Relaxed structures: I4/mcm Mo2B(001) on F-43m GaP(110)

2 cells of Mo2B(001) on 3 of GaP(110), with [010] along [001]; the film is strained by +4.2% and −1.8% in the plane and −1.0% along its normal. The learned potential PET-MAD placed the film on the substrate, for up to three pairs of terminations. DFT then relaxed up to 6 Å on each side of the interface, with the rest of the substrate held and the rest of the film rigid, and the same atoms of each slab alone.

The interface (20 B, 30 Ga, 40 Mo and 30 P atoms), relaxed in r2SCAN+rVV10:
120
Lattice="0 5.4344 0 -11.5282 0 0 0 0 43.2" pbc="T T F"
P -7.692 1.202 6.86
P -3.849 1.202 6.86
P -0.006 1.202 6.86
Ga -9.613 2.338 7.46
Ga -5.77 2.338 7.46
Ga -1.927 2.338 7.46
Ga -7.686 0.001 8.909
Ga -3.843 0.001 8.909
Ga -0.001 0.001 8.909
P -9.609 4.078 8.995
P -5.766 4.078 8.995
P -1.923 4.078 8.995
P -7.686 1.336 10.887
P -3.843 1.336 10.887
P -0.001 1.336 10.887
Ga -9.606 2.704 10.924
Ga -5.763 2.704 10.924
Ga -1.92 2.704 10.924
Ga -7.685 0 12.823
Ga -3.843 0 12.823
Ga 0 0 12.823
P -9.607 4.076 12.823
P -5.764 4.076 12.823
P -1.921 4.076 12.823
P -7.685 1.359 14.744
P -3.843 1.359 14.744
P 0 1.359 14.744
Ga -9.607 2.717 14.744
Ga -5.764 2.717 14.744
Ga -1.921 2.717 14.744
Ga -7.685 0 16.666
Ga -3.843 0 16.666
Ga 0 0 16.666
P -9.607 4.076 16.666
P -5.764 4.076 16.666
P -1.921 4.076 16.666
P -7.685 1.359 18.587
P -3.843 1.359 18.587
P 0 1.359 18.587
Ga -9.607 2.717 18.587
Ga -5.764 2.717 18.587
Ga -1.921 2.717 18.587
Ga -7.707 0.002 20.465
Ga -0.015 0.011 20.529
P -9.613 4.112 20.477
P -5.769 4.117 20.483
Ga -3.798 5.381 20.47
P -1.902 4.024 20.574
P -7.723 1.397 22.322
Ga -5.73 2.635 22.266
P -3.848 1.261 22.375
P -11.507 1.414 22.427
Ga -9.646 2.83 22.422
Ga -1.965 2.71 22.585
Ga -7.348 0.289 24.316
P -9.88 4.014 24.532
Ga -4.525 0.632 24.553
Ga -10.928 0.808 24.604
P -5.617 2.953 24.612
P -2.024 3.476 24.849
Mo -3.825 2.585 26.336
Mo -0.224 4.383 26.32
Mo -5.871 4.557 26.321
Mo -8.853 5.327 26.341
Mo -1.087 1.735 26.425
Mo -6.739 1.779 26.423
Mo -9.744 2.458 26.374
Mo -2.94 5.247 26.405
B -7.819 3.537 27.379
B -10.673 0.725 27.628
B -4.893 0.841 27.587
B -2.026 3.498 27.718
Mo -8.729 1.738 28.722
Mo -3.022 1.674 28.729
Mo -5.928 2.643 28.672
Mo -0.122 2.576 28.685
Mo -9.659 4.374 28.68
Mo -3.945 4.434 28.664
Mo -6.868 5.299 28.692
Mo -1.03 5.325 28.716
B -10.647 0.779 29.807
B -4.948 0.801 29.812
B -2.038 3.508 29.804
B -7.792 3.515 29.974
Mo -6.797 1.698 31.046
Mo -1.049 1.711 31.049
Mo -3.931 2.6 31.048
Mo -0.139 4.419 31.045
Mo -8.8 5.32 31.044
Mo -3.025 5.302 31.048
Mo -9.72 2.59 31.062
Mo -5.876 4.433 31.054
B -10.678 0.79 32.221
B -4.914 0.79 32.221
B -7.795 3.509 32.217
B -2.03 3.509 32.217
Mo -8.786 1.71 33.401
Mo -3.022 1.71 33.401
Mo -5.905 2.59 33.402
Mo -0.141 2.59 33.402
Mo -9.689 4.425 33.402
Mo -3.925 4.425 33.402
Mo -6.807 5.309 33.402
Mo -1.043 5.309 33.402
B -10.676 0.791 34.544
B -4.912 0.791 34.544
B -7.796 3.508 34.545
B -2.032 3.508 34.545
Mo -6.807 1.707 35.718
Mo -1.043 1.707 35.718
Mo -9.688 2.591 35.719
Mo -3.924 2.591 35.719
Mo -5.904 4.425 35.718
Mo -0.14 4.425 35.718
Mo -8.789 5.309 35.718
Mo -3.025 5.309 35.718
B -10.678 0.789 36.377
B -4.914 0.789 36.377
B -7.797 3.507 36.375
B -2.033 3.507 36.375

The strained slab of I4/mcm Mo2B(001) alone (20 B and 40 Mo atoms), relaxed in r2SCAN+rVV10:
60
Lattice="0 5.4344 0 -11.5282 0 0 0 0 23.04" pbc="T T F"
Mo -6.722 1.668 6.565
Mo -0.961 1.663 6.566
Mo -9.777 2.459 6.56
Mo -4.013 2.462 6.558
Mo -5.811 4.556 6.558
Mo -0.045 4.558 6.56
Mo -3.101 5.348 6.565
Mo -8.864 5.355 6.566
B -7.796 3.512 7.385
B -2.027 3.506 7.385
B -10.676 0.791 7.835
B -4.911 0.791 7.822
Mo -8.762 1.753 8.8
Mo -3.001 1.753 8.799
Mo -5.951 2.616 8.806
Mo -0.186 2.618 8.806
Mo -9.636 4.399 8.807
Mo -3.871 4.401 8.806
Mo -6.822 5.264 8.8
Mo -1.06 5.263 8.8
B -10.676 0.791 9.885
B -4.911 0.791 9.891
B -7.794 3.508 10.119
B -2.029 3.509 10.119
Mo -6.788 1.687 11.168
Mo -1.024 1.686 11.167
Mo -9.707 2.579 11.168
Mo -3.941 2.579 11.168
Mo -5.881 4.437 11.168
Mo -0.116 4.437 11.168
Mo -8.799 5.331 11.168
Mo -3.035 5.33 11.168
B -10.675 0.79 12.334
B -4.911 0.79 12.334
B -7.792 3.509 12.33
B -2.028 3.509 12.33
Mo -8.784 1.711 13.515
Mo -3.02 1.711 13.515
Mo -5.903 2.59 13.515
Mo -0.139 2.59 13.515
Mo -9.686 4.425 13.516
Mo -3.922 4.425 13.516
Mo -6.804 5.31 13.515
Mo -1.04 5.31 13.515
B -10.674 0.791 14.658
B -4.91 0.791 14.658
B -7.793 3.508 14.659
B -2.029 3.508 14.659
Mo -6.804 1.707 15.831
Mo -1.04 1.707 15.831
Mo -9.685 2.591 15.833
Mo -3.921 2.591 15.833
Mo -5.901 4.425 15.831
Mo -0.137 4.425 15.831
Mo -8.787 5.309 15.831
Mo -3.022 5.309 15.831
B -10.675 0.789 16.49
B -4.911 0.789 16.49
B -7.794 3.508 16.488
B -2.03 3.508 16.488

The interface (20 B, 30 Ga, 40 Mo and 30 P atoms), relaxed in r2SCAN+rVV10:
120
Lattice="0 5.4344 0 -11.5282 0 0 0 0 43.2" pbc="T T F"
P -7.692 1.202 6.781
P -3.849 1.202 6.781
P -0.006 1.202 6.781
Ga -9.613 2.338 7.381
Ga -5.77 2.338 7.381
Ga -1.927 2.338 7.381
Ga -7.686 0.001 8.831
Ga -3.843 0.001 8.831
Ga -0.001 0.001 8.831
P -9.609 4.078 8.916
P -5.766 4.078 8.916
P -1.923 4.078 8.916
P -7.686 1.336 10.808
P -3.843 1.336 10.808
P -0.001 1.336 10.808
Ga -9.606 2.704 10.845
Ga -5.763 2.704 10.845
Ga -1.92 2.704 10.845
Ga -7.685 0 12.744
Ga -3.843 0 12.744
Ga 0 0 12.744
P -9.607 4.076 12.744
P -5.764 4.076 12.744
P -1.921 4.076 12.744
P -7.685 1.359 14.665
P -3.843 1.359 14.665
P 0 1.359 14.665
Ga -9.607 2.717 14.665
Ga -5.764 2.717 14.665
Ga -1.921 2.717 14.665
Ga -7.685 0 16.587
Ga -3.843 0 16.587
Ga 0 0 16.587
P -9.607 4.076 16.587
P -5.764 4.076 16.587
P -1.921 4.076 16.587
P -7.685 1.359 18.508
P -3.843 1.359 18.508
P 0 1.359 18.508
Ga -9.607 2.717 18.508
Ga -5.764 2.717 18.508
Ga -1.921 2.717 18.508
Ga -11.489 0.035 20.448
P -5.794 4.074 20.44
P -1.9 4.11 20.399
Ga -7.732 5.412 20.397
Ga -3.848 5.384 20.375
P -9.611 4.028 20.512
P -3.856 1.326 22.236
P -0.003 1.484 22.327
Ga -5.79 2.611 22.276
Ga -1.996 2.755 22.294
P -7.695 1.253 22.351
Ga -9.548 2.799 22.61
Ga -0.388 0.054 24.078
Ga -7.164 5.327 24.209
Ga -3.952 0.285 24.285
P -2.165 4.008 24.282
P -5.75 3.169 24.595
P -9.375 3.97 24.791
B -6.412 1.399 25.63
B -0.491 1.371 25.742
Mo -5.401 4.961 26.331
Mo -2.372 0.347 26.355
Mo -4.384 2.237 26.409
Mo -7.473 3.147 26.398
Mo -1.517 3.124 26.448
Mo -10.988 4.973 26.428
Mo -8.32 0.353 26.46
Mo -10.171 2.328 26.477
B -6.344 1.326 27.459
B -3.449 4.038 27.527
B -0.557 1.294 27.566
B -9.192 4.017 27.831
Mo -4.419 0.394 28.686
Mo -2.466 2.222 28.739
Mo -5.314 3.09 28.712
Mo -1.552 4.945 28.741
Mo -7.254 4.961 28.726
Mo -10.204 0.419 28.774
Mo -8.161 2.182 28.766
Mo -11.11 3.097 28.769
B -9.179 4.025 29.837
B -3.442 4.031 29.892
B -6.276 1.304 29.995
B -0.558 1.308 29.987
Mo -8.209 0.398 31.092
Mo -2.445 0.398 31.092
Mo -10.169 2.218 31.093
Mo -4.405 2.218 31.093
Mo -7.29 3.113 31.093
Mo -1.526 3.113 31.093
Mo -11.088 4.937 31.093
Mo -5.324 4.937 31.093
B -6.306 1.308 32.211
B -0.542 1.308 32.211
B -9.189 4.025 32.298
B -3.425 4.025 32.298
Mo -10.191 0.396 33.469
Mo -4.427 0.396 33.469
Mo -8.189 2.221 33.471
Mo -2.425 2.221 33.471
Mo -11.086 3.098 33.452
Mo -5.322 3.098 33.452
Mo -7.294 4.955 33.454
Mo -1.53 4.955 33.454
B -9.188 4.025 34.613
B -3.424 4.025 34.613
B -6.309 1.309 34.655
B -0.545 1.309 34.655
Mo -8.167 0.357 35.746
Mo -2.403 0.357 35.746
Mo -10.215 2.263 35.745
Mo -4.451 2.263 35.745
Mo -7.28 3.115 35.739
Mo -1.516 3.115 35.739
Mo -11.102 4.936 35.734
Mo -5.338 4.936 35.734
B -6.31 1.307 36.441
B -0.546 1.307 36.441

The strained slab of I4/mcm Mo2B(001) alone (20 B and 40 Mo atoms), relaxed in r2SCAN+rVV10:
60
Lattice="0 5.4344 0 -11.5282 0 0 0 0 24" pbc="T T F"
B -6.326 1.308 6.627
B -0.562 1.308 6.627
Mo -8.193 0.337 7.351
Mo -2.429 0.337 7.351
Mo -10.224 2.278 7.351
Mo -4.46 2.278 7.351
Mo -7.292 3.125 7.371
Mo -1.528 3.125 7.371
Mo -11.124 4.924 7.371
Mo -5.36 4.924 7.371
B -6.326 1.308 8.466
B -0.562 1.308 8.466
B -9.208 4.025 8.542
B -3.444 4.025 8.542
Mo -10.216 0.398 9.639
Mo -4.452 0.398 9.639
Mo -8.2 2.217 9.638
Mo -2.436 2.217 9.638
Mo -11.097 3.094 9.652
Mo -5.333 3.094 9.652
Mo -7.319 4.955 9.651
Mo -1.555 4.955 9.651
B -9.208 4.025 10.781
B -3.444 4.025 10.781
B -6.326 1.308 10.899
B -0.562 1.308 10.899
Mo -8.228 0.397 11.999
Mo -2.464 0.397 11.999
Mo -10.188 2.218 12.001
Mo -4.424 2.218 12.001
Mo -7.309 3.112 12.001
Mo -1.545 3.112 12.001
Mo -11.107 4.936 12
Mo -5.343 4.936 12
B -6.325 1.307 13.119
B -0.561 1.307 13.119
B -9.208 4.024 13.206
B -3.444 4.024 13.206
Mo -10.21 0.395 14.376
Mo -4.446 0.395 14.376
Mo -8.208 2.22 14.379
Mo -2.444 2.22 14.379
Mo -11.105 3.098 14.359
Mo -5.341 3.098 14.359
Mo -7.313 4.955 14.362
Mo -1.549 4.955 14.362
B -9.207 4.024 15.52
B -3.443 4.024 15.52
B -6.328 1.308 15.562
B -0.564 1.308 15.562
Mo -7.299 3.115 16.647
Mo -1.535 3.115 16.647
Mo -11.121 4.935 16.642
Mo -5.357 4.935 16.642
Mo -8.186 0.356 16.654
Mo -2.422 0.356 16.654
Mo -10.234 2.262 16.652
Mo -4.47 2.262 16.652
B -6.329 1.307 17.349
B -0.565 1.307 17.349

The interface (20 B, 30 Ga, 40 Mo and 30 P atoms), relaxed in r2SCAN+rVV10:
120
Lattice="0 5.4344 0 -11.5282 0 0 0 0 43.2" pbc="T T F"
P -7.692 1.202 7.093
P -3.849 1.202 7.093
P -0.006 1.202 7.093
Ga -9.613 2.338 7.693
Ga -5.77 2.338 7.693
Ga -1.927 2.338 7.693
Ga -7.686 0.001 9.142
Ga -3.843 0.001 9.142
Ga -0.001 0.001 9.142
P -9.609 4.078 9.228
P -5.766 4.078 9.228
P -1.923 4.078 9.228
P -7.686 1.336 11.12
P -3.843 1.336 11.12
P -0.001 1.336 11.12
Ga -9.606 2.704 11.157
Ga -5.763 2.704 11.157
Ga -1.92 2.704 11.157
Ga -7.685 0 13.056
Ga -3.843 0 13.056
Ga 0 0 13.056
P -9.607 4.076 13.056
P -5.764 4.076 13.056
P -1.921 4.076 13.056
P -7.685 1.359 14.977
P -3.843 1.359 14.977
P 0 1.359 14.977
Ga -9.607 2.717 14.977
Ga -5.764 2.717 14.977
Ga -1.921 2.717 14.977
Ga -7.685 0 16.898
Ga -3.843 0 16.898
Ga 0 0 16.898
P -9.607 4.076 16.898
P -5.764 4.076 16.898
P -1.921 4.076 16.898
P -7.685 1.359 18.82
P -3.843 1.359 18.82
P 0 1.359 18.82
Ga -9.607 2.717 18.82
Ga -5.764 2.717 18.82
Ga -1.921 2.717 18.82
Ga -3.852 0.01 20.747
P -9.602 4.102 20.698
Ga -7.664 5.419 20.726
Ga -0.011 5.389 20.699
P -5.74 4.052 20.771
P -1.943 4.076 20.757
P -7.718 1.427 22.559
P -0.018 1.355 22.566
Ga -9.67 2.726 22.573
P -3.808 1.294 22.725
Ga -5.764 2.695 22.724
Ga -1.925 2.696 22.651
Ga -8.013 0.274 24.527
P -9.649 4.076 24.499
P -6.227 4.006 24.649
Ga -3.251 0.135 24.73
Ga -11.303 0.811 24.777
P -1.789 3.462 24.934
B -4.915 4.604 25.794
B -2.325 1.77 26.033
B -10.757 4.473 26.02
B -7.845 1.759 26.145
Mo -0.314 2.666 26.781
Mo -6.017 2.793 26.827
Mo -1.223 5.346 26.753
Mo -9.757 0.889 26.887
Mo -8.878 3.578 26.859
Mo -3.255 3.58 26.934
Mo -6.832 5.41 26.921
Mo -4.147 0.858 27.001
B -2.143 1.735 27.925
B -10.818 4.479 27.904
B -7.887 1.771 28.012
B -5.027 4.46 28.282
Mo -0.259 0.826 29.156
Mo -6.052 0.871 29.23
Mo -4.008 2.632 29.249
Mo -9.832 2.691 29.171
Mo -1.144 3.542 29.159
Mo -6.959 3.555 29.206
Mo -8.918 5.384 29.208
Mo -3.072 5.403 29.219
B -5.028 4.476 30.297
B -7.937 1.768 30.421
B -2.115 1.769 30.442
B -10.806 4.482 30.406
Mo -9.813 0.856 31.543
Mo -4.049 0.856 31.543
Mo -6.009 2.676 31.545
Mo -0.245 2.676 31.545
Mo -8.895 3.571 31.544
Mo -3.13 3.571 31.544
Mo -6.928 5.395 31.544
Mo -1.164 5.395 31.544
B -7.91 1.765 32.673
B -2.146 1.765 32.673
B -10.793 4.482 32.678
B -5.029 4.482 32.678
Mo -6.036 0.831 33.917
Mo -0.272 0.831 33.917
Mo -9.79 2.7 33.917
Mo -4.026 2.7 33.917
Mo -6.909 3.549 33.914
Mo -1.145 3.549 33.914
Mo -8.916 5.419 33.915
Mo -3.151 5.419 33.915
B -7.919 1.768 35.248
B -2.155 1.768 35.248
B -10.798 4.481 35.239
B -5.033 4.481 35.239
Mo -6.004 2.688 36.148
Mo -0.24 2.688 36.148
Mo -9.826 0.841 36.15
Mo -4.062 0.841 36.15
Mo -8.883 3.571 36.153
Mo -3.118 3.571 36.153
Mo -6.947 5.403 36.151
Mo -1.183 5.403 36.151

The strained slab of I4/mcm Mo2B(001) alone (20 B and 40 Mo atoms), relaxed in r2SCAN+rVV10:
60
Lattice="0 5.4344 0 -11.5282 0 0 0 0 23.04" pbc="T T F"
B -7.911 1.748 6.512
B -2.147 1.748 6.512
B -10.793 4.465 6.512
B -5.029 4.465 6.512
Mo -9.805 0.828 7.209
Mo -4.041 0.828 7.209
Mo -6.018 2.667 7.21
Mo -0.254 2.667 7.21
Mo -8.9 3.546 7.209
Mo -3.136 3.546 7.209
Mo -6.923 5.384 7.209
Mo -1.159 5.384 7.209
B -7.911 1.748 8.387
B -2.147 1.748 8.387
B -10.793 4.465 8.389
B -5.029 4.465 8.389
Mo -6.035 0.818 9.539
Mo -0.271 0.818 9.539
Mo -9.787 2.677 9.539
Mo -4.023 2.677 9.539
Mo -6.906 3.535 9.539
Mo -1.142 3.535 9.539
Mo -8.916 5.395 9.539
Mo -3.152 5.395 9.539
B -7.911 1.748 10.759
B -2.147 1.748 10.759
B -10.793 4.465 10.755
B -5.029 4.465 10.755
Mo -9.813 0.838 11.882
Mo -4.049 0.838 11.882
Mo -6.009 2.658 11.883
Mo -0.245 2.658 11.883
Mo -8.895 3.553 11.883
Mo -3.13 3.553 11.883
Mo -6.928 5.377 11.882
Mo -1.164 5.377 11.882
B -7.91 1.747 13.011
B -2.146 1.747 13.011
B -10.793 4.464 13.017
B -5.029 4.464 13.017
Mo -6.036 0.813 14.255
Mo -0.272 0.813 14.255
Mo -9.79 2.682 14.255
Mo -4.026 2.682 14.255
Mo -6.909 3.53 14.252
Mo -1.145 3.53 14.252
Mo -8.916 5.401 14.253
Mo -3.152 5.401 14.253
B -7.919 1.75 15.586
B -2.155 1.75 15.586
B -10.798 4.463 15.577
B -5.034 4.463 15.577
Mo -9.826 0.823 16.488
Mo -4.062 0.823 16.488
Mo -6.004 2.67 16.486
Mo -0.24 2.67 16.486
Mo -8.883 3.553 16.491
Mo -3.118 3.553 16.491
Mo -6.947 5.385 16.489
Mo -1.183 5.385 16.489
